Relaxed structures from a DFT study of an N vacancy near the interface of Si3N4 on the polar faces of Al0.25Ga0.75N

They can include metastable forms and reference structures, such as a clean host or a free molecule. Learned potentials proposed many of the starting structures, and made any amorphous part.

A periodic cell (Al40Ga110H42N291Si100, charge +2, net moment 1 μB), relaxed in HSE06:
583
Lattice="11.0371 11.4701 0 -11.9201 11.4701 0 -0.3003 -0.2072 23.7841" pbc="T T T"
H -4.131 10.296 0.011
H 7.286 10.329 0.016
N 0.041 6.63 0.529
N -1.717 12.674 0.469
N 9.758 12.676 0.46
N -0.402 18.114 0.529
N -2.314 4.413 0.67
N -2.741 15.886 0.673
N 0.744 3.526 0.806
N 2.133 8.899 0.835
N -0.907 9.681 0.822
N -7.15 11.065 0.77
N 4.303 11.081 0.771
N -4.902 13.439 0.765
N 6.547 13.454 0.793
N 3.387 14.189 0.83
N 0.311 14.999 0.832
N -5.802 16.513 0.77
N 5.644 16.5 0.76
N 1.689 20.381 0.833
N -1.352 21.17 0.813
N 3.119 5.802 0.913
N -3.168 7.374 0.917
N -6.222 8.039 0.907
N 5.247 8.043 0.913
N -10.271 11.905 0.901
N -3.603 18.87 0.912
N -3.992 10.42 1.001
N 7.468 10.429 1.002
N 1.199 11.886 0.95
N 2.659 17.285 0.954
Ga -3.124 13.968 1.237
Ga 8.291 13.975 1.246
Al 0.4 1.684 1.341
Ga -1.337 7.864 1.336
Al -2.21 10.969 1.324
Al 9.245 10.977 1.314
Ga -1.768 19.345 1.334
Ga -0.551 4.887 1.389
Ga -3.654 5.577 1.442
Ga 1.786 7.062 1.359
Al 0.847 10.191 1.421
Ga -5.352 11.737 1.43
Ga 6.092 11.751 1.423
Ga -8.557 12.255 1.432
Ga 2.923 12.369 1.437
Al -0.023 13.153 1.354
Ga 5.243 14.664 1.395
Ga -0.955 16.353 1.393
Ga -4.041 17.083 1.448
Ga 1.347 18.523 1.374
Al 0.397 21.663 1.405
Ga 2.495 4.166 1.454
Al 4.774 6.278 1.458
Ga -4.48 8.629 1.547
Ga 6.989 8.645 1.546
Ga -7.567 9.3 1.495
Ga 3.906 9.338 1.497
Ga -6.02 14.724 1.462
Ga 2.142 15.572 1.457
Al 4.323 17.735 1.455
N -2.683 2.519 3.247
N -2.243 10.94 3.235
N 9.231 10.942 3.228
N -3.123 13.989 3.242
N 0.365 1.755 3.251
N -0.509 4.845 3.297
N -1.37 7.841 3.291
N 0.868 10.074 3.325
N -8.412 12.438 3.342
N -0.078 13.23 3.268
N -0.952 16.324 3.303
N -1.809 19.322 3.289
N 0.43 21.565 3.308
N 2.581 4.051 3.37
N -3.65 5.55 3.363
N -6.65 6.334 3.371
N 4.827 6.329 3.367
N 1.744 7.106 3.35
N -4.525 8.617 3.45
N -7.575 9.328 3.412
N 3.902 9.323 3.418
N -5.38 11.681 3.364
N 6.087 11.679 3.368
N 3.055 12.429 3.381
N -6.239 14.799 3.357
N 5.222 14.795 3.352
N 2.137 15.532 3.401
N -4.085 17.027 3.364
N 1.294 18.592 3.365
N 6.952 8.617 3.45
Al 3.049 5.838 3.93
Ga -0.922 9.647 3.935
Ga -10.236 11.925 3.922
Ga 1.251 11.918 3.919
Ga -1.809 12.713 3.944
Ga 9.655 12.714 3.937
Ga 6.556 13.486 3.929
Al 2.602 17.304 3.922
Ga -1.368 21.127 3.929
Ga 0.794 3.516 3.962
Ga -2.277 4.289 3.951
Ga -0.028 6.609 3.989
Ga -3.143 7.341 3.981
Al -6.256 8.077 4.018
Al 5.22 8.088 4.017
Al 2.145 8.854 3.995
Ga -4.01 10.43 3.976
Ga 7.454 10.441 3.972
Ga -7.115 11.14 4.033
Ga 4.347 11.149 4.037
Ga -4.894 13.47 3.955
Ga -8.009 14.231 3.974
Ga 3.464 14.229 3.989
Ga 0.368 14.995 3.965
Ga -2.707 15.762 3.954
Al 5.648 16.527 3.976
Al -5.818 16.552 3.987
Ga -0.47 18.084 3.994
Ga -3.579 18.827 3.984
Al 1.7 20.331 3.994
N 3.003 5.838 5.842
N 2.56 17.317 5.845
N -1.374 1.229 5.886
N 0.783 3.544 5.907
N -2.221 4.3 5.896
N -5.368 5.044 5.857
N -0.025 6.557 5.934
N -3.139 7.36 5.912
N -6.283 8.133 5.891
N 5.196 8.127 5.891
N 2.168 8.847 5.893
N -9.311 8.858 5.891
N -0.939 9.65 5.88
N -4.052 10.457 5.92
N 7.428 10.457 5.919
N -10.215 11.937 5.88
N 1.256 11.93 5.888
N -1.82 12.699 5.891
N -4.927 13.43 5.904
N 6.551 13.429 5.897
N -8.018 14.223 5.906
N 3.456 14.222 5.927
N 0.336 15.016 5.916
N -2.665 15.771 5.897
N -5.808 16.515 5.859
N -0.469 18.032 5.939
N -3.579 18.834 5.914
N -1.377 21.127 5.876
N -7.106 11.136 5.973
N 4.372 11.129 5.984
Ga -2.714 2.498 6.513
Ga 2.573 4.05 6.526
Al -0.492 4.802 6.522
Ga -3.603 5.557 6.499
Ga -6.702 6.32 6.516
Ga 4.777 6.323 6.523
Al 1.725 7.093 6.495
Ga -1.361 7.873 6.535
Ga -4.498 8.643 6.508
Ga 6.979 8.647 6.51
Al -7.581 9.365 6.523
Al 3.897 9.365 6.525
Ga -10.642 10.149 6.55
Ga 0.836 10.145 6.549
Ga -2.261 10.917 6.546
Ga 9.215 10.919 6.544
Al -5.366 11.681 6.538
Al 6.109 11.684 6.533
Ga -3.147 13.971 6.521
Ga -6.248 14.732 6.538
Ga 5.229 14.729 6.534
Ga 2.131 15.523 6.522
Al -0.931 16.274 6.524
Ga -4.038 17.032 6.504
Al 1.284 18.567 6.491
Ga -1.801 19.349 6.536
Ga 0.388 1.739 6.559
Ga -8.46 12.44 6.566
Ga 3.014 12.436 6.565
Ga -0.05 13.209 6.558
N -0.482 4.786 8.415
N -3.648 5.551 8.431
N 1.73 7.09 8.382
N -4.53 8.626 8.447
N 6.946 8.626 8.45
N -7.554 9.332 8.41
N 3.924 9.326 8.413
N -5.381 11.686 8.435
N 6.097 11.685 8.435
N -0.927 16.262 8.417
N -4.091 17.024 8.434
N 1.287 18.569 8.379
N 0.421 1.7 8.524
N -2.718 2.499 8.452
N 2.615 4.004 8.48
N -6.65 6.316 8.472
N 4.827 6.312 8.476
N -1.369 7.907 8.472
N -10.629 10.195 8.517
N 0.849 10.188 8.518
N -2.264 10.913 8.493
N 9.214 10.915 8.493
N -8.493 12.475 8.521
N 2.983 12.47 8.524
N -0.022 13.17 8.525
N -3.161 13.972 8.456
N -6.289 14.754 8.489
N 5.192 14.753 8.488
N 2.171 15.479 8.48
N -1.812 19.383 8.474
Ga -2.277 4.307 9.028
Al -5.371 5.031 9.05
Ga -0.036 6.599 9.027
Ga -3.162 7.357 9.016
Al -6.254 8.089 9.028
Al 5.223 8.088 9.034
Ga -2.717 15.781 9.032
Ga -0.478 18.074 9.027
Ga -3.605 18.832 9.019
Ga -1.388 1.234 9.111
Ga 0.846 3.514 9.136
Ga 3.023 5.811 9.099
Ga -9.322 8.858 9.11
Ga 2.156 8.854 9.111
Ga -4.048 10.406 9.086
Ga 7.428 10.409 9.087
Ga -7.165 11.133 9.066
Ga 4.312 11.132 9.065
Ga -1.828 12.704 9.11
Ga -4.937 13.469 9.096
Ga 6.54 13.468 9.092
Al -8.02 14.229 9.112
Al 3.458 14.228 9.102
Ga 0.404 14.986 9.13
Al -5.811 16.503 9.056
Ga 2.581 17.286 9.09
Ga -0.916 9.691 9.191
Al -10.199 11.925 9.169
Al 1.278 11.922 9.167
Ga -1.358 21.165 9.192
N -5.351 4.998 10.942
N -0.018 6.636 10.949
N -3.135 7.378 10.923
N -6.267 8.084 10.915
N 5.208 8.078 10.921
N -5.792 16.468 10.948
N -0.461 18.112 10.949
N -3.579 18.851 10.925
N -2.282 4.308 10.95
N 2.964 5.833 11.047
N -4.047 10.408 11.047
N 7.43 10.408 11.049
N -7.213 11.047 11.004
N 4.264 11.042 11.004
N -8.017 14.236 11.012
N 3.461 14.234 11.001
N -2.724 15.781 10.953
N 2.522 17.313 11.036
N -1.406 1.292 11.055
N 0.823 3.494 11.132
N -9.301 8.809 11.077
N 2.176 8.8 11.078
N -10.228 11.924 11.092
N 1.245 11.919 11.09
N -1.851 12.763 11.051
N -4.883 13.449 11.065
N 6.596 13.447 11.061
N 0.378 14.966 11.125
N -0.921 9.75 11.208
N -1.361 21.225 11.21
Ga -0.512 4.861 11.527
Ga -0.951 16.335 11.525
Al -2.693 2.574 11.576
Ga -3.619 5.615 11.576
Ga -6.697 6.268 11.554
Ga 4.782 6.264 11.567
Ga -1.38 7.895 11.602
Ga -4.496 8.591 11.562
Ga 6.979 8.593 11.566
Al -7.552 9.262 11.599
Al 3.923 9.26 11.603
Ga -5.453 11.634 11.59
Ga 6.022 11.634 11.592
Al -0.087 13.177 11.646
Al -3.132 14.047 11.577
Ga -6.249 14.699 11.636
Ga 5.227 14.697 11.628
Ga -4.058 17.088 11.581
Ga -1.824 19.37 11.603
Al 0.356 1.706 11.653
Al 1.667 7.067 11.678
Ga -8.44 12.435 11.708
Ga 3.035 12.435 11.703
Al 1.226 18.543 11.674
Ga 2.602 4.055 11.802
Ga -2.345 11.024 11.75
Ga 9.129 11.024 11.756
Ga 2.162 15.527 11.778
Ga -10.537 10.119 11.867
Ga 0.941 10.114 11.863
H 0.257 1.503 13.236
H -0.209 12.982 13.225
H -8.185 12.596 13.297
H 3.273 12.592 13.287
N -2.538 2.937 13.382
N -5.827 11.48 13.423
N 5.648 11.487 13.425
N -2.981 14.413 13.383
N -0.686 5.189 13.454
N -3.405 5.762 13.489
N -6.473 6.098 13.452
N 5.001 6.089 13.468
N -1.491 7.803 13.495
N -4.505 8.271 13.45
N 6.963 8.268 13.453
N -1.127 16.67 13.452
N -3.849 17.234 13.494
N 0.939 18.64 13.546
N -1.942 19.283 13.495
N 1.386 7.142 13.552
N -7.426 8.686 13.553
N 4.045 8.677 13.559
N 2.944 4.263 13.692
N -6.354 14.603 13.748
N 5.123 14.606 13.733
N 2.5 15.751 13.657
N 1.564 9.823 13.814
N -9.902 9.852 13.824
N -2.901 11.471 13.804
N 8.572 11.469 13.811
H -0.02 4.527 13.877
Si -2.333 4.558 13.924
H -7.214 9.619 13.938
H 4.253 9.61 13.948
Si -2.771 16.033 13.926
H -0.462 16.007 13.875
Si -3.089 7.401 13.999
Si -5.997 7.607 14.036
Si 5.475 7.605 14.044
H -5.384 14.856 13.963
H 6.092 14.86 13.951
Si -3.538 18.876 14.003
Si -0.221 6.829 14.114
Si -0.666 18.313 14.109
Si -7.376 16.115 14.238
Si 4.1 16.12 14.213
H 0.449 2.661 14.316
Si 2.371 8.338 14.316
H 0.002 14.121 14.3
Si 1.935 19.827 14.309
H -2.162 10.979 14.355
H 9.312 10.979 14.361
Si -6.316 12.811 14.444
Si 5.159 12.819 14.449
Si -4.523 11.185 14.481
Si 6.947 11.189 14.49
Si -3.082 13.191 14.562
Si 8.392 13.191 14.567
N 0.552 3.391 15.03
N 0.106 14.858 15.007
Si -10.57 10.623 15.124
Si 0.891 10.602 15.105
N -4.662 12.849 15.147
Si 1.724 15.377 15.12
Si 2.173 3.893 15.159
N 6.812 12.855 15.151
N -10.377 12.29 15.449
N 1.078 12.274 15.375
N -0.813 10.652 15.526
N -1.238 22.139 15.533
N -2.29 4.315 15.591
N -2.723 15.786 15.594
N -3.018 7.848 15.706
N 2.917 14.217 15.707
N -3.475 19.324 15.711
N -1.385 1.839 15.768
N -5.797 7.648 15.751
N 5.67 7.645 15.756
N -4.895 10.168 15.778
N 6.57 10.175 15.789
N -7.255 11.938 15.781
N 4.205 11.944 15.766
N -1.829 13.308 15.771
N -8.553 14.21 15.759
N -0.386 6.776 15.87
N 4.246 16.311 15.948
N -0.839 18.26 15.862
Si -0.879 3.461 16.025
N 2.787 8.034 16.013
N -8.673 8.057 16.003
Si -1.31 14.929 16.018
N -7.223 16.295 15.982
Si -0.101 0.821 16.148
Si -0.543 12.279 16.129
Si 2.573 12.655 16.139
H -2.456 5.108 16.193
Si -8.87 12.647 16.195
H -2.882 16.579 16.198
N 1.952 5.209 16.331
Si -4.447 8.579 16.279
Si 7.013 8.584 16.286
N 1.491 16.728 16.25
Si -1.678 7.578 16.741
Si -7.109 7.928 16.743
Si 4.352 7.922 16.745
N 1.273 10.025 16.746
Si -2.128 19.054 16.734
N -10.198 10.029 16.762
Si -6.207 10.851 16.763
Si 5.246 10.865 16.769
Si 4.079 14.82 16.839
H -5.486 13.498 16.853
H 5.953 13.524 16.922
Si -7.36 14.798 16.857
Si 0.477 5.741 17.02
Si 0.035 17.221 16.998
Si 3.45 5.362 17.114
Si -0.377 10.199 17.143
Si 2.983 16.868 17.053
Si -0.813 21.677 17.151
Si -8.973 9.156 17.435
Si 2.493 9.161 17.442
N -7.235 9.574 17.391
N 4.224 9.571 17.376
N -0.443 4.218 17.47
N -6.171 13.824 17.544
N -0.866 15.685 17.464
N 5.232 13.835 17.578
H -4.704 6.07 17.695
H -5.126 17.522 17.686
N -1.185 8.912 17.787
N 2.137 12.832 17.785
N -1.636 20.389 17.774
N -0.154 0.323 17.87
N -2.105 6.438 17.937
N -0.6 11.782 17.855
N -9.203 12.807 17.889
N -2.531 17.906 17.932
N 4.047 6.699 17.968
N -4.398 8.763 17.999
N 7.052 8.761 18.005
N -5.036 11.58 18.006
N 6.371 11.592 18.027
N 3.594 18.181 17.952
N 3.566 3.955 18.146
N 3.042 15.484 18.061
H 1.582 12.094 18.188
H -9.768 12.063 18.268
H -3.093 13.6 18.358
N 0.145 18.216 18.436
N 0.574 6.738 18.454
H 8.236 13.627 18.518
Si -3.578 6.004 18.64
Si -4.002 17.477 18.634
Si -4.089 10.348 18.713
Si 7.326 10.358 18.718
Si 2.218 14.206 18.79
Si -1.464 3.894 18.887
Si -9.265 14.201 18.872
Si -1.865 15.362 18.901
N -1.884 2.212 18.951
Si -5.933 12.751 18.952
Si 5.439 12.758 19.006
N -2.287 13.677 18.973
N -3.162 4.438 19.184
Si -0.949 6.52 19.223
N -9.394 8.846 19.174
N 2.091 8.845 19.184
Si 9.857 12.153 19.24
N -3.576 15.911 19.19
Si -1.369 17.982 19.217
N 8.935 10.667 19.327
Si -1.559 12.158 19.27
N -2.501 10.67 19.361
Si -1.369 9.299 19.485
Si -1.857 20.762 19.463
Si -4.991 8.13 19.559
Si 6.477 8.126 19.569
Si 4.243 6.321 19.686
Si 3.813 17.759 19.669
N 1.202 3.039 19.765
Si 1.574 7.273 19.788
N 4.522 11.411 19.815
N -6.921 11.505 19.769
N 0.846 14.508 19.822
Si 1.14 18.735 19.778
N -0.61 4.983 19.932
N -1.005 16.451 19.932
N 3.354 13.771 19.98
N -6.508 16.432 20.049
N 4.959 16.39 20.032
N 2.532 5.859 20.118
N -4.001 6.87 20.1
N 4.871 7.94 20.136
N -6.6 7.953 20.115
N 2.106 17.342 20.127
N -4.442 18.33 20.096
N -1.601 7.783 20.171
N -4.851 9.772 20.152
N 6.615 9.755 20.168
N -5.603 14.005 20.163
N 5.932 13.965 20.223
N -2.043 19.242 20.159
Si -4.402 4.065 20.287
N -9.843 11.794 20.331
Si -4.824 15.566 20.281
Si 1.056 4.675 20.438
N -0.034 9.89 20.447
Si -9.83 10.066 20.366
Si 1.709 10.069 20.424
N 1.684 11.794 20.358
N -8.337 13.848 20.361
N -0.518 21.36 20.42
Si 0.672 16.133 20.463
Si -6.674 9.775 20.608
Si 4.431 14.847 20.611
Si -7.034 14.9 20.583
Si 4.766 9.753 20.655
Si -8.19 12.07 20.691
Si 3.316 12.21 20.655
Si 1.018 1.596 20.827
Si 0.68 13.078 20.901
H -0.877 22.17 20.936
N -0.566 0.928 20.969
H -0.394 10.701 20.96
N -0.941 12.416 20.99
Si -2.808 7.385 21.316
Si -3.244 18.846 21.312
H -0.326 19.693 21.335
N 0.678 7.37 21.404
H 0.14 8.236 21.355
N -8.326 10.036 21.417
N 0.242 18.85 21.397
N 3.125 9.894 21.522
Si -4.213 10.112 21.749
Si 7.238 10.088 21.765
N -4.154 4.337 22.027
N 7.897 11.746 22.025
N -3.552 11.764 22.014
N -4.576 15.781 22.026
N 0.742 4.835 22.163
N -1.956 6.044 22.219
N 8.185 8.743 22.169
N -3.301 8.756 22.169
N -5.955 10.188 22.226
N 0.322 16.308 22.179
N -2.386 17.504 22.211
N 1.567 2.305 22.322
N 5.516 10.147 22.258
N 3.615 12.415 22.333
Si -8.61 13.945 22.266
N 4.049 15.122 22.267
N -7.409 15.171 22.29
Si -1.712 1.253 22.37
N -1.408 3.037 22.37
H -6.04 6.149 22.396
H 5.498 6.17 22.418
H -4.346 12.297 22.381
H 7.089 12.286 22.35
N -7.921 12.415 22.388
Si -2.106 12.733 22.362
N 1.217 13.772 22.392
N -1.815 14.509 22.381
Si -0.19 6.253 22.487
Si -0.617 17.717 22.489
Si -2.552 4.42 22.681
Si -2.957 15.878 22.681
Si 4.039 10.833 22.805
Si -7.409 10.855 22.81
Si -6.133 16.247 22.797
Si 5.301 16.228 22.789
Si 0.301 3.366 22.863
Si 2.971 13.887 22.895
Si -0.073 14.827 22.894
H 1.904 8.691 23.599
H -1.252 9.46 23.584
H 1.445 20.14 23.597
H -1.71 20.94 23.576
H -3.524 7.325 23.692
H -6.488 7.867 23.672
H 4.976 7.898 23.678
H -3.956 18.832 23.687
